Relaxed structures: Pm-3m YZn(100) on Fd-3m ZrMo2(100)

9 cells of YZn(100) on 4 of ZrMo2(100), with [001] along [011]; the film is strained by +0.7% and +0.7% in the plane and −0.6% along its normal. The learned potential PET-MAD placed the film on the substrate, for up to three pairs of terminations. DFT then relaxed up to 6 Å on each side of the interface, with the rest of the substrate held and the rest of the film rigid, and the same atoms of each slab alone.

The interface (56 Mo, 36 Y, 36 Zn and 28 Zr atoms), relaxed in r2SCAN+rVV10:
156
Lattice="10.7296 0 0 0 10.7296 0 0 0 40.32" pbc="T T F"
Zr 0.044 2.687 7.436
Zr 5.409 2.687 7.436
Zr 0.044 8.051 7.436
Zr 5.409 8.051 7.436
Mo 2.69 1.247 8.204
Mo 8.054 1.247 8.204
Mo 2.701 4.118 8.204
Mo 8.066 4.118 8.204
Mo 2.69 6.612 8.204
Mo 8.054 6.612 8.204
Mo 2.701 9.483 8.204
Mo 8.066 9.483 8.204
Zr 0.014 0 9.088
Zr 5.379 0 9.088
Zr 0.014 5.365 9.088
Zr 5.379 5.365 9.088
Mo 1.35 2.682 10.02
Mo 4.031 2.682 10.008
Mo 6.715 2.682 10.02
Mo 9.396 2.682 10.008
Mo 1.35 8.047 10.02
Mo 4.031 8.047 10.008
Mo 6.715 8.047 10.02
Mo 9.396 8.047 10.008
Zr 2.687 0 10.948
Zr 8.052 0 10.948
Zr 2.687 5.365 10.948
Zr 8.052 5.365 10.948
Mo 0.001 1.332 11.879
Mo 5.366 1.332 11.879
Mo 0.001 4.025 11.877
Mo 5.365 4.025 11.877
Mo 0.001 6.697 11.879
Mo 5.366 6.697 11.879
Mo 0.001 9.39 11.877
Mo 5.365 9.39 11.877
Zr 2.682 2.682 12.828
Zr 8.047 2.682 12.828
Zr 2.682 8.047 12.828
Zr 8.047 8.047 12.828
Mo 1.341 0 13.777
Mo 4.024 0 13.777
Mo 6.706 0 13.777
Mo 9.388 0 13.777
Mo 1.341 5.365 13.777
Mo 4.024 5.365 13.777
Mo 6.706 5.365 13.777
Mo 9.388 5.365 13.777
Zr 5.381 2.68 14.711
Zr 10.717 2.67 14.705
Zr 5.381 8.054 14.726
Zr 10.719 8.056 14.707
Mo 2.704 4.021 15.623
Mo 2.704 6.718 15.629
Mo 2.661 1.325 15.655
Mo 8.027 1.327 15.7
Mo 8.051 4.027 15.662
Mo 8.048 6.705 15.671
Mo 2.672 9.396 15.66
Mo 8.027 9.397 15.705
Zr 5.348 0.011 16.607
Zr 0.015 5.359 16.601
Zr 5.411 5.367 16.629
Zr 10.679 10.727 16.654
Mo 1.335 2.674 17.511
Mo 3.999 2.664 17.507
Mo 9.411 2.651 17.519
Mo 1.351 8.054 17.52
Mo 4.026 8.072 17.544
Mo 9.424 8.06 17.514
Mo 6.711 2.682 17.596
Mo 6.716 8.049 17.641
Zr 2.735 5.352 18.32
Zr 2.55 0.018 18.474
Zr 8.097 5.362 18.48
Zr 7.97 0.002 18.597
Mo 0.212 6.695 19.33
Mo 4.994 1.252 19.434
Mo 0.185 3.96 19.363
Mo 5.367 3.98 19.433
Mo 5.352 6.603 19.374
Mo 4.994 9.579 19.389
Mo 10.695 1.256 19.589
Mo 0.009 9.5 19.558
Zn 2.644 2.666 19.942
Zn 8.371 2.866 19.881
Zn 8.546 7.861 19.931
Zn 2.666 8.082 19.959
Zn 2.833 5.304 20.974
Zn 9.521 5.334 21.039
Zn 6.67 8.725 21.051
Zn 6.726 1.746 21.202
Zn 6.851 5.284 21.191
Y 1.647 10.716 21.879
Y 8.879 10.61 22.011
Y 1.028 3.447 22.399
Y 4.658 3.425 22.405
Y 4.641 7.145 22.387
Y 0.993 7.222 22.355
Y 4.892 10.621 22.392
Y 8.41 3.382 22.772
Y 8.344 7.203 22.786
Zn 6.573 1.591 24.137
Zn 2.882 5.314 24.058
Zn 6.466 5.281 24.115
Zn 10.285 1.535 24.192
Zn 2.926 1.691 24.184
Zn 2.917 8.889 24.177
Zn 6.551 8.976 24.199
Zn 10.263 9.028 24.235
Zn 10.214 5.308 24.262
Y 1.216 3.505 25.951
Y 4.792 3.505 25.951
Y 8.369 3.505 25.951
Y 1.216 7.082 25.951
Y 4.792 7.082 25.951
Y 8.369 7.082 25.951
Y 1.216 10.658 25.951
Y 4.792 10.658 25.951
Y 8.369 10.658 25.951
Zn 3.004 1.717 27.717
Zn 6.581 1.717 27.717
Zn 10.157 1.717 27.717
Zn 3.004 5.293 27.717
Zn 6.581 5.293 27.717
Zn 10.157 5.293 27.717
Zn 3.004 8.87 27.717
Zn 6.581 8.87 27.717
Zn 10.157 8.87 27.717
Y 1.215 3.505 29.464
Y 4.792 3.505 29.464
Y 8.368 3.505 29.464
Y 1.215 7.082 29.464
Y 4.792 7.082 29.464
Y 8.368 7.082 29.464
Y 1.215 10.658 29.464
Y 4.792 10.658 29.464
Y 8.368 10.658 29.464
Zn 3.003 1.717 31.297
Zn 6.58 1.717 31.297
Zn 10.156 1.717 31.297
Zn 3.003 5.293 31.297
Zn 6.58 5.293 31.297
Zn 10.156 5.293 31.297
Zn 3.003 8.87 31.297
Zn 6.58 8.87 31.297
Zn 10.156 8.87 31.297
Y 1.213 3.5 32.911
Y 4.79 3.5 32.911
Y 8.366 3.5 32.911
Y 1.213 7.077 32.911
Y 4.79 7.077 32.911
Y 8.366 7.077 32.911
Y 1.213 10.653 32.911
Y 4.79 10.653 32.911
Y 8.366 10.653 32.911

The strained slab of Pm-3m YZn(100) alone (36 Y and 36 Zn atoms), relaxed in r2SCAN+rVV10:
72
Lattice="10.7296 0 0 0 10.7296 0 0 0 25.6" pbc="T T F"
Zn 2.866 1.795 6.655
Zn 6.431 1.795 6.655
Zn 10.013 1.793 6.656
Zn 2.868 5.366 6.654
Zn 6.431 5.366 6.656
Zn 10.01 5.361 6.651
Zn 2.866 8.949 6.654
Zn 6.43 8.95 6.654
Zn 10.014 8.957 6.652
Y 1.073 0.006 8.32
Y 4.649 0.006 8.324
Y 8.224 0.005 8.32
Y 1.073 3.582 8.32
Y 4.648 3.581 8.325
Y 8.224 3.581 8.321
Y 1.07 7.158 8.314
Y 4.648 7.158 8.322
Y 8.225 7.159 8.315
Zn 2.859 1.794 10.125
Zn 6.438 1.793 10.126
Zn 10.014 1.794 10.123
Zn 2.857 5.372 10.123
Zn 6.439 5.372 10.123
Zn 10.014 5.372 10.122
Zn 2.858 8.945 10.123
Zn 6.439 8.946 10.124
Zn 10.014 8.946 10.121
Y 1.072 0.006 11.885
Y 4.649 0.006 11.885
Y 8.225 0.006 11.885
Y 1.072 3.582 11.885
Y 4.649 3.582 11.885
Y 8.225 3.582 11.885
Y 1.072 7.159 11.885
Y 4.649 7.159 11.885
Y 8.225 7.159 11.885
Zn 2.86 1.794 13.651
Zn 6.437 1.794 13.651
Zn 10.013 1.794 13.651
Zn 2.86 5.371 13.651
Zn 6.437 5.371 13.651
Zn 10.013 5.371 13.651
Zn 2.86 8.947 13.651
Zn 6.437 8.947 13.651
Zn 10.013 8.947 13.651
Y 1.071 0.006 15.398
Y 4.648 0.006 15.398
Y 8.225 0.006 15.398
Y 1.071 3.582 15.398
Y 4.648 3.582 15.398
Y 8.225 3.582 15.398
Y 1.071 7.159 15.398
Y 4.648 7.159 15.398
Y 8.225 7.159 15.398
Zn 2.859 1.794 17.231
Zn 6.436 1.794 17.231
Zn 10.012 1.794 17.231
Zn 2.859 5.37 17.231
Zn 6.436 5.37 17.231
Zn 10.012 5.37 17.231
Zn 2.859 8.947 17.231
Zn 6.436 8.947 17.231
Zn 10.012 8.947 17.231
Y 1.069 0.001 18.845
Y 4.646 0.001 18.845
Y 8.222 0.001 18.845
Y 1.069 3.578 18.845
Y 4.646 3.578 18.845
Y 8.222 3.578 18.845
Y 1.069 7.154 18.845
Y 4.646 7.154 18.845
Y 8.222 7.154 18.845

The interface (56 Mo, 36 Y, 36 Zn and 28 Zr atoms), relaxed in r2SCAN+rVV10:
156
Lattice="10.7296 0 0 0 10.7296 0 0 0 38.4" pbc="T T F"
Mo 2.683 1.156 6.505
Mo 8.048 1.156 6.505
Mo 2.69 4.184 6.507
Mo 8.054 4.184 6.507
Mo 2.683 6.521 6.505
Mo 8.048 6.521 6.505
Mo 2.69 9.549 6.507
Mo 8.054 9.549 6.507
Zr 0.006 0.001 7.325
Zr 5.37 0.001 7.325
Zr 0.006 5.365 7.325
Zr 5.37 5.365 7.325
Mo 1.35 2.686 8.198
Mo 4.032 2.683 8.199
Mo 6.715 2.686 8.198
Mo 9.397 2.683 8.199
Mo 4.032 8.048 8.199
Mo 9.397 8.048 8.199
Mo 1.35 8.051 8.198
Mo 6.715 8.051 8.198
Zr 2.689 0.001 9.199
Zr 8.053 0.001 9.199
Zr 2.689 5.366 9.199
Zr 8.053 5.366 9.199
Mo 0.004 1.341 10.081
Mo 5.369 1.341 10.081
Mo 0.004 4.02 10.087
Mo 5.369 4.02 10.087
Mo 0.004 6.706 10.081
Mo 5.369 6.706 10.081
Mo 0.004 9.385 10.087
Mo 5.369 9.385 10.087
Zr 2.685 2.683 11.044
Zr 8.05 2.683 11.044
Zr 2.685 8.047 11.044
Zr 8.05 8.047 11.044
Mo 1.341 0 11.994
Mo 4.024 0 11.994
Mo 6.706 0 11.994
Mo 9.388 0 11.994
Mo 1.341 5.365 11.994
Mo 4.024 5.365 11.994
Mo 6.706 5.365 11.994
Mo 9.388 5.365 11.994
Zr 0 2.682 12.942
Zr 5.365 2.682 12.942
Zr 0 8.047 12.942
Zr 5.365 8.047 12.942
Mo 2.691 1.349 13.845
Mo 2.691 4.019 13.848
Mo 8.041 1.336 13.88
Mo 8.041 4.032 13.884
Mo 2.69 6.706 13.853
Mo 8.031 6.721 13.9
Mo 2.69 9.389 13.851
Mo 8.031 9.375 13.898
Zr 10.703 0.011 14.817
Zr 10.703 5.358 14.823
Zr 5.376 5.383 14.863
Zr 5.376 10.715 14.855
Mo 1.359 2.685 15.707
Mo 4.055 2.686 15.744
Mo 1.282 8.05 15.692
Mo 6.689 2.686 15.798
Mo 9.368 2.686 15.771
Mo 4.003 8.048 15.786
Mo 9.389 8.05 15.832
Mo 6.673 8.049 15.856
Zr 2.66 5.378 16.558
Zr 2.66 10.72 16.552
Zr 8.044 0.019 16.711
Zr 8.047 5.355 16.723
Mo 10.659 9.565 17.645
Mo 5.262 1.254 17.682
Mo 0.139 1.41 17.679
Mo 0.14 3.97 17.684
Mo 5.261 4.128 17.695
Mo 10.66 6.543 17.667
Mo 5.265 9.383 17.835
Mo 5.261 6.716 17.856
Zr 2.752 2.675 18.333
Zr 2.359 8.049 18.262
Zr 7.956 2.684 18.399
Zr 8.044 8.052 18.433
Zn 3.365 0.07 19.276
Zn 3.322 5.285 19.287
Zn 6.876 0.191 19.463
Zn 9.419 0.402 19.481
Zn 9.432 4.963 19.507
Zn 6.889 5.173 19.477
Zn 10.376 8.093 19.895
Zn 6.197 8.114 20.273
Zn 3.683 8.12 20.424
Y 4.849 2.725 20.775
Y 0.872 2.74 20.989
Y 1.288 6.179 21.205
Y 1.285 10.027 21.191
Y 8.289 2.717 21.52
Y 4.914 6.003 21.63
Y 8.44 6.386 21.672
Y 8.438 9.795 21.691
Y 4.915 10.204 21.666
Zn 2.909 1.195 23.068
Zn 2.922 4.281 23.069
Zn 3.028 8.101 23.08
Zn 10.473 8.097 23.077
Zn 10.294 0.982 23.164
Zn 10.287 4.484 23.159
Zn 6.506 8.091 23.229
Zn 6.662 1.064 23.335
Zn 6.658 4.405 23.316
Y 1.272 2.734 24.956
Y 4.849 2.734 24.956
Y 8.425 2.734 24.956
Y 1.272 6.311 24.956
Y 4.849 6.311 24.956
Y 8.425 6.311 24.956
Y 1.272 9.887 24.956
Y 4.849 9.887 24.956
Y 8.425 9.887 24.956
Zn 3.06 0.946 26.722
Zn 6.637 0.946 26.722
Zn 10.213 0.946 26.722
Zn 3.06 4.523 26.722
Zn 6.637 4.523 26.722
Zn 10.213 4.523 26.722
Zn 3.06 8.099 26.722
Zn 6.637 8.099 26.722
Zn 10.213 8.099 26.722
Y 1.272 2.734 28.469
Y 4.848 2.734 28.469
Y 8.425 2.734 28.469
Y 1.272 6.311 28.469
Y 4.848 6.311 28.469
Y 8.425 6.311 28.469
Y 1.272 9.887 28.469
Y 4.848 9.887 28.469
Y 8.425 9.887 28.469
Zn 3.059 0.946 30.302
Zn 6.636 0.946 30.302
Zn 10.212 0.946 30.302
Zn 3.059 4.522 30.302
Zn 6.636 4.522 30.302
Zn 10.212 4.522 30.302
Zn 3.059 8.099 30.302
Zn 6.636 8.099 30.302
Zn 10.212 8.099 30.302
Y 1.269 2.729 31.916
Y 4.846 2.729 31.916
Y 8.422 2.729 31.916
Y 1.269 6.306 31.916
Y 4.846 6.306 31.916
Y 8.422 6.306 31.916
Y 1.269 9.883 31.916
Y 4.846 9.883 31.916
Y 8.422 9.883 31.916

The interface (56 Mo, 36 Y, 36 Zn and 28 Zr atoms), relaxed in r2SCAN+rVV10:
156
Lattice="10.7296 0 0 0 10.7296 0 0 0 40.32" pbc="T T F"
Zr 0.044 2.687 7.095
Zr 5.409 2.687 7.095
Zr 0.044 8.051 7.095
Zr 5.409 8.051 7.095
Mo 2.69 1.247 7.862
Mo 8.054 1.247 7.862
Mo 2.701 4.118 7.862
Mo 8.066 4.118 7.862
Mo 2.69 6.612 7.862
Mo 8.054 6.612 7.862
Mo 2.701 9.483 7.862
Mo 8.066 9.483 7.862
Zr 0.014 0 8.746
Zr 5.379 0 8.746
Zr 0.014 5.365 8.746
Zr 5.379 5.365 8.746
Mo 1.35 2.682 9.678
Mo 4.031 2.682 9.666
Mo 6.715 2.682 9.678
Mo 9.396 2.682 9.666
Mo 1.35 8.047 9.678
Mo 4.031 8.047 9.666
Mo 6.715 8.047 9.678
Mo 9.396 8.047 9.666
Zr 2.687 0 10.607
Zr 8.052 0 10.607
Zr 2.687 5.365 10.607
Zr 8.052 5.365 10.607
Mo 0.001 1.332 11.537
Mo 5.366 1.332 11.537
Mo 0.001 4.025 11.536
Mo 5.365 4.025 11.536
Mo 0.001 6.697 11.537
Mo 5.366 6.697 11.537
Mo 0.001 9.39 11.536
Mo 5.365 9.39 11.536
Zr 2.682 2.682 12.487
Zr 8.047 2.682 12.487
Zr 2.682 8.047 12.487
Zr 8.047 8.047 12.487
Mo 1.341 0 13.435
Mo 4.024 0 13.435
Mo 6.706 0 13.435
Mo 9.388 0 13.435
Mo 1.341 5.365 13.435
Mo 4.024 5.365 13.435
Mo 6.706 5.365 13.435
Mo 9.388 5.365 13.435
Zr 0.025 2.683 14.376
Zr 5.338 2.682 14.377
Zr 0.033 8.047 14.361
Zr 5.33 8.048 14.362
Mo 8.045 1.379 15.302
Mo 8.046 3.987 15.302
Mo 2.684 6.684 15.35
Mo 8.048 6.689 15.259
Mo 8.045 9.406 15.258
Mo 2.679 1.35 15.374
Mo 2.683 4.017 15.375
Mo 2.679 9.412 15.35
Zr 0.037 0.011 16.238
Zr 5.319 0.011 16.238
Zr 0.044 5.356 16.237
Zr 5.325 5.356 16.238
Mo 9.371 8.047 17.126
Mo 6.724 8.051 17.125
Mo 6.667 2.684 17.269
Mo 9.426 2.683 17.266
Mo 3.963 8.047 17.26
Mo 1.397 8.052 17.258
Mo 1.368 2.684 17.352
Mo 3.99 2.684 17.353
Zr 8.053 5.338 17.95
Zr 8.043 0.03 17.95
Zr 2.675 0.045 18.264
Zr 2.685 5.324 18.263
Mo 5.618 1.068 19.043
Mo 10.475 1.064 19.048
Mo 5.617 4.305 19.042
Mo 10.471 4.307 19.047
Mo 5.556 6.774 18.992
Mo 10.574 6.773 18.994
Mo 5.526 9.327 18.995
Mo 10.532 9.328 18.999
Y 8.047 2.691 20.412
Y 8.058 6.32 20.935
Y 8.042 9.805 20.945
Y 1.083 2.682 21.004
Y 4.31 2.7 21.029
Y 0.998 6.239 21.38
Y 4.373 6.27 21.36
Y 1.005 9.845 21.36
Y 4.381 9.874 21.382
Zn 6.402 1.083 22.605
Zn 9.716 1.077 22.59
Zn 6.399 4.319 22.601
Zn 9.707 4.298 22.583
Zn 6.343 8.055 22.909
Zn 9.766 8.06 22.899
Zn 2.694 4.418 23.048
Zn 2.686 0.969 23.05
Zn 2.69 8.058 23.124
Y 8.057 2.695 24.515
Y 8.06 6.212 24.513
Y 8.057 9.904 24.516
Y 0.823 2.699 24.579
Y 4.556 2.692 24.584
Y 0.834 6.242 24.637
Y 4.55 6.234 24.632
Y 0.832 9.883 24.631
Y 4.548 9.877 24.637
Zn 2.692 0.906 26.318
Zn 6.268 0.906 26.318
Zn 9.845 0.906 26.318
Zn 2.692 4.483 26.318
Zn 6.268 4.483 26.318
Zn 9.845 4.483 26.318
Zn 2.692 8.059 26.318
Zn 6.268 8.059 26.318
Zn 9.845 8.059 26.318
Y 0.903 2.695 28.084
Y 4.48 2.695 28.084
Y 8.056 2.695 28.084
Y 0.903 6.271 28.084
Y 4.48 6.271 28.084
Y 8.056 6.271 28.084
Y 0.903 9.848 28.084
Y 4.48 9.848 28.084
Y 8.056 9.848 28.084
Zn 2.694 0.908 29.834
Zn 6.271 0.908 29.834
Zn 9.847 0.908 29.834
Zn 2.694 4.484 29.834
Zn 6.271 4.484 29.834
Zn 9.847 4.484 29.834
Zn 2.694 8.061 29.834
Zn 6.271 8.061 29.834
Zn 9.847 8.061 29.834
Y 0.901 2.69 31.619
Y 4.478 2.69 31.619
Y 8.054 2.69 31.619
Y 0.901 6.266 31.619
Y 4.478 6.266 31.619
Y 8.054 6.266 31.619
Y 0.901 9.843 31.619
Y 4.478 9.843 31.619
Y 8.054 9.843 31.619
Zn 2.692 0.902 33.197
Zn 6.269 0.902 33.197
Zn 9.845 0.902 33.197
Zn 2.692 4.479 33.197
Zn 6.269 4.479 33.197
Zn 9.845 4.479 33.197
Zn 2.692 8.055 33.197
Zn 6.269 8.055 33.197
Zn 9.845 8.055 33.197

The strained slab of Pm-3m YZn(100) alone (36 Y and 36 Zn atoms), relaxed in r2SCAN+rVV10:
72
Lattice="10.7296 0 0 0 10.7296 0 0 0 25.6" pbc="T T F"
Y 0.906 2.701 6.812
Y 4.482 2.702 6.812
Y 8.059 2.701 6.812
Y 0.906 6.277 6.812
Y 4.482 6.278 6.812
Y 8.059 6.278 6.812
Y 0.906 9.854 6.812
Y 4.482 9.855 6.812
Y 8.059 9.854 6.812
Zn 2.695 0.912 8.419
Zn 6.27 0.913 8.418
Zn 9.848 0.913 8.418
Zn 2.695 4.49 8.42
Zn 6.27 4.49 8.418
Zn 9.848 4.49 8.418
Zn 2.695 8.066 8.418
Zn 6.27 8.066 8.417
Zn 9.848 8.066 8.417
Y 0.906 2.702 10.224
Y 4.482 2.7 10.224
Y 8.059 2.701 10.223
Y 0.906 6.279 10.224
Y 4.483 6.277 10.224
Y 8.059 6.278 10.223
Y 0.906 9.855 10.224
Y 4.483 9.853 10.224
Y 8.059 9.854 10.223
Zn 2.695 0.913 11.963
Zn 6.271 0.913 11.963
Zn 9.848 0.913 11.963
Zn 2.695 4.49 11.963
Zn 6.271 4.49 11.963
Zn 9.848 4.49 11.963
Zn 2.695 8.066 11.963
Zn 6.271 8.066 11.963
Zn 9.848 8.066 11.963
Y 0.906 2.701 13.73
Y 4.483 2.701 13.73
Y 8.059 2.701 13.73
Y 0.906 6.278 13.73
Y 4.483 6.278 13.73
Y 8.059 6.278 13.73
Y 0.906 9.854 13.73
Y 4.483 9.854 13.73
Y 8.059 9.854 13.73
Zn 2.697 0.915 15.48
Zn 6.274 0.915 15.48
Zn 9.85 0.915 15.48
Zn 2.697 4.491 15.48
Zn 6.274 4.491 15.48
Zn 9.85 4.491 15.48
Zn 2.697 8.068 15.48
Zn 6.274 8.068 15.48
Zn 9.85 8.068 15.48
Y 0.904 2.696 17.264
Y 4.481 2.696 17.264
Y 8.057 2.696 17.264
Y 0.904 6.273 17.264
Y 4.481 6.273 17.264
Y 8.057 6.273 17.264
Y 0.904 9.85 17.264
Y 4.481 9.85 17.264
Y 8.057 9.85 17.264
Zn 2.695 0.909 18.843
Zn 6.272 0.909 18.843
Zn 9.848 0.909 18.843
Zn 2.695 4.486 18.843
Zn 6.272 4.486 18.843
Zn 9.848 4.486 18.843
Zn 2.695 8.062 18.843
Zn 6.272 8.062 18.843
Zn 9.848 8.062 18.843
